Relaxed structures from a DFT study of these cases:
- the etch reaction CoCl2(s) + CH4(g) → CoCl(CH3)(g) + HCl(g) of bulk CoCl2 (R-3m)
- the reaction Co* + 2 Cl* → Co vacancy + CoCl2(g) at a top Co atom (originally bonded to 5 Cl) on CoCl2(10-14)
- the reaction Co* + Cl* + CH4(g) → Co(CH3)* + HCl(g) at a top Co atom (originally bonded to 5 Cl) on CoCl2(10-14)
- the reaction Co(CH3)* + Cl* → Co vacancy + CoCl(CH3)(g) at a top Co atom (originally bonded to 5 Cl) on CoCl2(10-14)
- the reaction Co* + 2 Cl* + CH4(g) → Co vacancy + CoCl(CH3)(g) + HCl(g) at a top Co atom (originally bonded to 5 Cl) on CoCl2(10-14)
- a top Co atom (originally bonded to 5 Cl) carrying 1 CH3 (the surface has 1 Cl fewer) on CoCl2(10-14)

They can include metastable forms and reference structures, such as a clean host or a free molecule. Learned potentials proposed many of the starting structures, and made any amorphous part.

A slab (1 C, 47 Cl, 24 Co and 3 H atoms, net moment 72 μB), relaxed in r2SCAN+rVV10 with the first 18 atoms held:
75
Lattice="12.6963 0 0 4.9352 11.6979 0 0 0 27.5" pbc="T T F"
Cl 12.586 0.162 6.004
Cl 2.826 2.115 6
Cl 5.766 4.064 6.002
Cl 8.706 6.013 6.003
Cl 11.646 7.96 6.004
Cl 14.584 9.909 6.005
Cl 7.898 0.851 6.411
Cl 10.836 2.801 6.411
Cl 13.774 4.753 6.413
Cl 4.016 6.702 6.414
Cl 6.955 8.65 6.414
Cl 9.894 10.598 6.411
Co 10.335 0.365 6.519
Co 13.272 2.317 6.518
Co 3.514 4.268 6.518
Co 6.454 6.216 6.52
Co 9.395 8.165 6.52
Co 12.332 10.114 6.519
Co 7.795 1.002 8.822
Cl 13.134 2.523 8.849
Co 10.73 2.954 8.814
Co 13.671 4.911 8.821
Co 3.912 6.871 8.84
Co 6.843 8.814 8.836
Co 9.79 10.754 8.825
Cl 10.194 0.57 8.853
Cl 5.416 1.406 8.878
Cl 8.344 3.353 8.877
Cl 3.381 4.485 8.855
Cl 11.284 5.307 8.863
Cl 6.313 6.433 8.86
Cl 14.233 7.264 8.907
Cl 9.248 8.376 8.858
Cl 4.468 9.218 8.901
Cl 12.192 10.319 8.856
Cl 7.413 11.16 8.887
Cl 13.598 4.97 11.249
Cl 0.022 0.014 11.301
Cl 7.736 1.093 11.278
Co 5.353 1.507 11.319
Cl 2.964 1.946 11.301
Cl 10.661 3.034 11.25
Co 8.286 3.447 11.322
Cl 5.891 3.888 11.296
Co 11.22 5.371 11.302
Cl 8.819 5.828 11.303
Cl 3.858 6.972 11.301
Cl 11.74 7.748 11.314
Cl 6.774 8.918 11.297
Cl 14.686 9.732 11.319
Cl 9.736 10.85 11.278
Co 7.348 11.261 11.335
Co 14.166 7.328 11.371
Co 4.386 9.33 11.365
H 12.145 9.778 13.312
Co 12.63 0.317 13.636
Co 2.9 2.192 13.64
Co 5.817 4.161 13.627
Co 8.741 6.055 13.641
Co 14.592 10.307 13.614
Cl 5.282 1.657 13.737
Cl 8.177 3.611 13.75
Cl 11.107 5.438 13.727
Cl 14.018 7.326 13.741
Co 11.74 7.821 13.664
Cl 7.26 11.435 13.746
Cl 4.228 9.599 13.789
Cl 10.418 0.742 14.086
Cl 6.508 6.321 14.142
Cl 13.377 2.452 14.165
Cl 3.597 4.344 14.174
Cl 9.54 8.176 14.217
C 12.694 10.102 14.224
H 12.174 11.012 14.537
H 12.612 9.389 15.057

A slab (1 C, 47 Cl, 24 Co and 3 H atoms, net moment 72 μB), relaxed in r2SCAN+rVV10 with the first 18 atoms held:
75
Lattice="12.6963 0 0 4.9352 11.6979 0 0 0 27.5" pbc="T T F"
Cl 12.586 0.162 6.004
Cl 2.826 2.115 6
Cl 5.766 4.064 6.002
Cl 8.706 6.013 6.003
Cl 11.646 7.96 6.004
Cl 14.584 9.909 6.005
Cl 7.898 0.851 6.411
Cl 10.836 2.801 6.411
Cl 13.774 4.753 6.413
Cl 4.016 6.702 6.414
Cl 6.955 8.65 6.414
Cl 9.894 10.598 6.411
Co 10.335 0.365 6.519
Co 13.272 2.317 6.518
Co 3.514 4.268 6.518
Co 6.454 6.216 6.52
Co 9.395 8.165 6.52
Co 12.332 10.114 6.519
Co 7.802 1.002 8.824
Co 10.731 2.961 8.819
Co 13.67 4.922 8.827
Co 3.907 6.869 8.848
Co 6.822 8.812 8.828
Co 9.805 10.751 8.808
Cl 10.202 0.576 8.856
Cl 5.418 1.41 8.877
Cl 13.136 2.531 8.853
Cl 8.346 3.358 8.869
Cl 3.379 4.482 8.859
Cl 11.282 5.309 8.873
Cl 6.307 6.434 8.861
Cl 14.235 7.262 8.886
Cl 9.234 8.377 8.857
Cl 4.449 9.22 8.885
Cl 12.203 10.32 8.851
Cl 7.411 11.161 8.863
Cl 9.77 10.837 11.241
Cl 0.035 0.06 11.297
Cl 7.743 1.106 11.271
Co 5.376 1.494 11.321
Cl 2.959 1.915 11.328
Cl 10.658 3.048 11.268
Co 8.275 3.461 11.309
Cl 5.866 3.878 11.295
Cl 13.602 5.01 11.262
Co 11.218 5.399 11.32
Cl 8.8 5.831 11.286
Cl 3.857 6.988 11.313
Co 14.154 7.409 11.346
Cl 11.735 7.765 11.297
Cl 6.718 8.939 11.29
Co 4.286 9.38 11.337
Co 7.403 11.233 11.273
Cl 14.678 9.709 11.365
Co 0.358 0.056 13.558
Co 5.762 4.127 13.628
Co 8.68 6.053 13.623
Co 11.627 7.967 13.631
Co 2.929 2.128 13.666
Cl 8.165 3.612 13.739
Cl 11.076 5.51 13.732
Cl 7.527 11.294 13.726
Cl 5.299 1.663 13.757
Cl 13.998 7.29 13.785
Cl 4.15 9.809 13.87
Cl 6.425 6.279 14.13
Cl 12.33 10.098 14.119
Cl 3.509 4.294 14.16
Cl 9.374 8.187 14.152
Cl 13.366 2.145 14.348
Co 14.501 9.434 14.657
C 14.844 9.652 16.566
H 15.729 9.07 16.84
H 15.031 10.71 16.78
H 13.989 9.315 17.156

A slab (1 C, 47 Cl, 24 Co and 3 H atoms, net moment 70 μB), relaxed in r2SCAN+rVV10 with the first 18 atoms held:
75
Lattice="12.6963 0 0 4.9352 11.6979 0 0 0 27.5" pbc="T T F"
Cl 12.586 0.162 6.004
Cl 2.826 2.115 6
Cl 5.766 4.064 6.002
Cl 8.706 6.013 6.003
Cl 11.646 7.96 6.004
Cl 14.584 9.909 6.005
Cl 7.898 0.851 6.411
Cl 10.836 2.801 6.411
Cl 13.774 4.753 6.413
Cl 4.016 6.702 6.414
Cl 6.955 8.65 6.414
Cl 9.894 10.598 6.411
Co 10.335 0.365 6.519
Co 13.272 2.317 6.518
Co 3.514 4.268 6.518
Co 6.454 6.216 6.52
Co 9.395 8.165 6.52
Co 12.332 10.114 6.519
Co 7.79 1.013 8.811
Co 10.732 2.959 8.82
Co 13.675 4.915 8.828
Co 3.914 6.881 8.845
Co 6.83 8.804 8.834
Cl 12.197 10.325 8.85
Co 9.796 10.75 8.812
Cl 10.194 0.58 8.854
Cl 5.405 1.412 8.875
Cl 13.136 2.527 8.855
Cl 8.346 3.365 8.874
Cl 3.381 4.486 8.859
Cl 11.288 5.307 8.884
Cl 6.31 6.425 8.861
Cl 14.23 7.262 8.89
Cl 9.244 8.372 8.856
Cl 4.464 9.229 8.888
Cl 7.41 11.154 8.872
Cl 9.765 10.833 11.247
Cl 0.014 0.015 11.304
Cl 7.727 1.106 11.253
Co 5.353 1.493 11.317
Cl 2.945 1.896 11.344
Cl 10.662 3.041 11.271
Co 8.28 3.457 11.314
Cl 5.871 3.877 11.314
Cl 13.612 4.994 11.273
Co 11.233 5.392 11.329
Cl 8.822 5.828 11.317
Cl 3.86 6.987 11.31
Co 14.173 7.364 11.339
Cl 11.755 7.765 11.325
Cl 6.75 8.894 11.29
Cl 14.66 9.742 11.318
Co 7.382 11.203 11.29
Co 4.332 9.362 11.364
H 10.567 0.463 13.157
Co 5.745 4.083 13.647
Co 5.178 11.664 13.591
Co 2.878 2.057 13.686
Cl 8.186 3.585 13.743
Cl 11.139 5.496 13.747
Co 8.703 6.017 13.655
Cl 14.101 7.47 13.745
Co 11.671 7.927 13.668
Co 14.553 9.882 13.69
Cl 7.465 11.253 13.735
H 8.926 0.624 13.82
Cl 5.295 1.629 13.755
C 9.871 0.095 13.922
Cl 4.141 9.622 13.917
Cl 3.488 4.23 14.183
Cl 6.442 6.225 14.172
Cl 9.418 8.143 14.206
Cl 12.367 10.066 14.186
Cl 13.312 2.085 14.334
H 10.273 0.229 14.931

A slab (1 C, 47 Cl, 24 Co and 3 H atoms, net moment 70 μB), relaxed in r2SCAN+rVV10 with the first 18 atoms held:
75
Lattice="12.6963 0 0 4.9352 11.6979 0 0 0 27.5" pbc="T T F"
Cl 12.586 0.162 6.004
Cl 2.826 2.115 6
Cl 5.766 4.064 6.002
Cl 8.706 6.013 6.003
Cl 11.646 7.96 6.004
Cl 14.584 9.909 6.005
Cl 7.898 0.851 6.411
Cl 10.836 2.801 6.411
Cl 13.774 4.753 6.413
Cl 4.016 6.702 6.414
Cl 6.955 8.65 6.414
Cl 9.894 10.598 6.411
Co 10.335 0.365 6.519
Co 13.272 2.317 6.518
Co 3.514 4.268 6.518
Co 6.454 6.216 6.52
Co 9.395 8.165 6.52
Co 12.332 10.114 6.519
Co 7.793 1.007 8.815
Co 10.734 2.949 8.818
Co 13.676 4.92 8.828
Co 6.828 8.808 8.831
Co 9.797 10.75 8.81
Cl 10.195 0.569 8.855
Cl 5.411 1.412 8.873
Cl 13.14 2.529 8.851
Cl 8.348 3.36 8.867
Cl 3.38 4.489 8.86
Cl 11.288 5.296 8.872
Cl 6.306 6.43 8.862
Co 3.913 6.882 8.855
Cl 14.237 7.27 8.917
Cl 9.243 8.373 8.854
Cl 4.457 9.229 8.885
Cl 12.202 10.322 8.852
Cl 7.409 11.155 8.861
Cl 9.757 10.839 11.239
Cl 12.7 0.048 11.254
Cl 7.735 1.107 11.26
Co 5.36 1.495 11.314
Cl 2.951 1.91 11.33
Cl 10.656 3.03 11.266
Co 8.273 3.459 11.304
Cl 5.87 3.882 11.302
Cl 13.609 4.979 11.273
Co 11.224 5.373 11.314
Cl 8.81 5.825 11.293
Cl 3.85 7.006 11.333
Cl 11.746 7.738 11.27
Cl 6.747 8.908 11.284
Co 4.348 9.387 11.34
Co 7.379 11.221 11.279
Co 14.162 7.349 11.378
Cl 14.661 9.735 11.467
Co 0.3 0.06 13.52
Co 5.766 4.108 13.635
Co 8.712 6.039 13.63
Co 11.661 7.985 13.588
Cl 5.299 1.648 13.748
Co 2.905 2.1 13.668
Cl 8.18 3.591 13.736
Cl 11.102 5.498 13.719
Cl 7.486 11.284 13.723
Cl 13.999 7.377 13.807
Cl 4.155 9.759 13.892
Co 14.567 9.767 13.878
Cl 12.338 10.179 13.87
Cl 3.515 4.269 14.175
Cl 6.46 6.256 14.155
Cl 9.434 8.173 14.179
Cl 13.337 2.153 14.307
C 14.576 10.066 15.797
H 14.792 11.133 15.906
H 15.378 9.455 16.208
H 13.612 9.815 16.229

A slab (1 C, 47 Cl, 24 Co and 3 H atoms, net moment 68 μB), relaxed in r2SCAN+rVV10 with the first 18 atoms held:
75
Lattice="12.6963 0 0 4.9352 11.6979 0 0 0 27.5" pbc="T T F"
Cl 12.586 0.162 6.004
Cl 2.826 2.115 6
Cl 5.766 4.064 6.002
Cl 8.706 6.013 6.003
Cl 11.646 7.96 6.004
Cl 14.584 9.909 6.005
Cl 7.898 0.851 6.411
Cl 10.836 2.801 6.411
Cl 13.774 4.753 6.413
Cl 4.016 6.702 6.414
Cl 6.955 8.65 6.414
Cl 9.894 10.598 6.411
Co 10.335 0.365 6.519
Co 13.272 2.317 6.518
Co 3.514 4.268 6.518
Co 6.454 6.216 6.52
Co 9.395 8.165 6.52
Co 12.332 10.114 6.519
Co 7.787 1.027 8.827
Co 10.702 2.959 8.819
Cl 8.327 3.383 8.753
Co 13.662 4.916 8.818
Co 3.91 6.859 8.821
Co 6.847 8.821 8.821
Co 9.795 10.783 8.831
Cl 10.187 0.582 8.859
Cl 5.417 1.436 8.868
Cl 13.123 2.543 8.859
Cl 3.373 4.482 8.857
Cl 11.272 5.315 8.877
Cl 6.312 6.434 8.858
Cl 14.223 7.272 8.873
Cl 9.244 8.384 8.859
Cl 4.456 9.214 8.873
Cl 12.19 10.335 8.861
Cl 7.409 11.17 8.88
Co 8.178 3.419 11.112
Cl 7.758 1.112 11.315
Co 5.409 1.571 11.299
Cl 2.976 1.957 11.319
Cl 10.6 3.06 11.276
Cl 13.604 5.017 11.269
Co 11.216 5.367 11.298
Cl 8.768 5.788 11.346
Cl 3.843 6.954 11.273
Co 14.157 7.39 11.295
Cl 11.741 7.759 11.289
Cl 6.769 8.915 11.278
Co 4.365 9.329 11.294
Cl 9.736 10.87 11.276
Co 7.373 11.269 11.316
Cl 4.954 11.69 11.278
Cl 5.901 3.984 11.384
Cl 14.693 9.727 11.427
Co 12.531 0.187 13.588
Co 2.725 2.111 13.627
Co 5.547 3.854 13.628
Co 8.94 6.128 13.589
Co 11.692 8.054 13.591
Cl 4.291 9.416 13.748
Cl 5.254 1.585 13.805
Cl 11.178 5.544 13.763
Cl 14.087 7.511 13.765
Cl 7.206 11.413 13.764
Co 14.687 9.762 13.938
Cl 10.269 0.285 14.013
Cl 12.439 10.178 14.016
Cl 13.164 2.346 14.104
Cl 9.429 8.266 14.146
Cl 3.394 4.265 14.201
Cl 7.308 4.924 14.632
C 14.815 9.576 15.865
H 15.414 8.684 16.04
H 13.81 9.465 16.264
H 15.299 10.465 16.264

A slab (1 C, 47 Cl, 24 Co and 3 H atoms, net moment 72 μB), relaxed in r2SCAN+rVV10 with the first 18 atoms held:
75
Lattice="12.6963 0 0 4.9352 11.6979 0 0 0 27.5" pbc="T T F"
Cl 12.586 0.162 6.004
Cl 2.826 2.115 6
Cl 5.766 4.064 6.002
Cl 8.706 6.013 6.003
Cl 11.646 7.96 6.004
Cl 14.584 9.909 6.005
Cl 7.898 0.851 6.411
Cl 10.836 2.801 6.411
Cl 13.774 4.753 6.413
Cl 4.016 6.702 6.414
Cl 6.955 8.65 6.414
Cl 9.894 10.598 6.411
Co 10.335 0.365 6.519
Co 13.272 2.317 6.518
Co 3.514 4.268 6.518
Co 6.454 6.216 6.52
Co 9.395 8.165 6.52
Co 12.332 10.114 6.519
Co 7.788 1.019 8.812
Co 10.732 2.961 8.83
Co 13.672 4.905 8.829
Co 3.915 6.853 8.83
Co 6.849 8.808 8.831
Co 9.784 10.763 8.815
Cl 10.192 0.576 8.854
Cl 5.403 1.42 8.872
Cl 13.135 2.523 8.855
Cl 8.351 3.37 8.884
Cl 3.38 4.47 8.854
Cl 11.296 5.31 8.909
Cl 6.319 6.424 8.857
Cl 14.231 7.253 8.881
Cl 9.256 8.378 8.855
Cl 4.466 9.202 8.905
Cl 12.189 10.33 8.853
Cl 7.399 11.16 8.885
Cl 7.724 1.111 11.252
Co 5.334 1.525 11.312
Cl 2.934 1.938 11.318
Cl 10.671 3.035 11.272
Co 8.294 3.463 11.334
Cl 5.888 3.897 11.319
Cl 13.631 4.992 11.283
Cl 8.841 5.839 11.338
Cl 3.851 6.929 11.283
Co 14.173 7.34 11.321
Cl 11.794 7.782 11.341
Cl 6.8 8.894 11.275
Cl 14.691 9.705 11.332
Cl 9.723 10.859 11.256
Co 7.333 11.249 11.335
Cl 4.931 11.671 11.336
Co 11.246 5.383 11.372
Co 4.413 9.28 11.365
H 11.254 10.251 13.509
H 12.653 11.171 13.465
Co 12.521 0.088 13.682
Cl 5.263 1.63 13.725
Co 2.801 2.103 13.661
Cl 8.208 3.56 13.739
Co 5.807 4.096 13.661
Co 8.825 6.05 13.684
Co 11.83 8.212 13.656
Cl 4.324 9.399 13.748
Co 14.323 9.85 13.656
Cl 7.27 11.367 13.741
Cl 11.168 5.49 13.751
Cl 14.093 7.464 13.821
C 12.25 10.285 13.985
Cl 13.237 2.246 14.2
Cl 3.543 4.25 14.193
Cl 6.562 6.233 14.206
Cl 10.259 0.242 14.256
Cl 9.574 8.191 14.267
H 12.092 10.569 15.028

A molecule (1 C, 1 Cl, 1 Co and 3 H atoms, net moment 3 μB), relaxed in r2SCAN+rVV10:
6
pbc="F F F"
Co 0.035 0.995 0.507
Cl 0.101 2.88 1.503
C -0.025 -0.713 -0.371
H 0.265 -0.615 -1.422
H 0.66 -1.417 0.112
H -1.035 -1.131 -0.329

A molecule (1 C, 1 Cl, 1 Co and 3 H atoms, net moment 3 μB), relaxed in r2SCAN+rVV10:
6
pbc="F F F"
Co -0.336 -0.912 -0.657
Cl -0.567 -1.533 -2.644
C 0.158 0.428 0.629
H -0.708 0.628 1.269
H 0.974 0.031 1.242
H 0.48 1.357 0.161
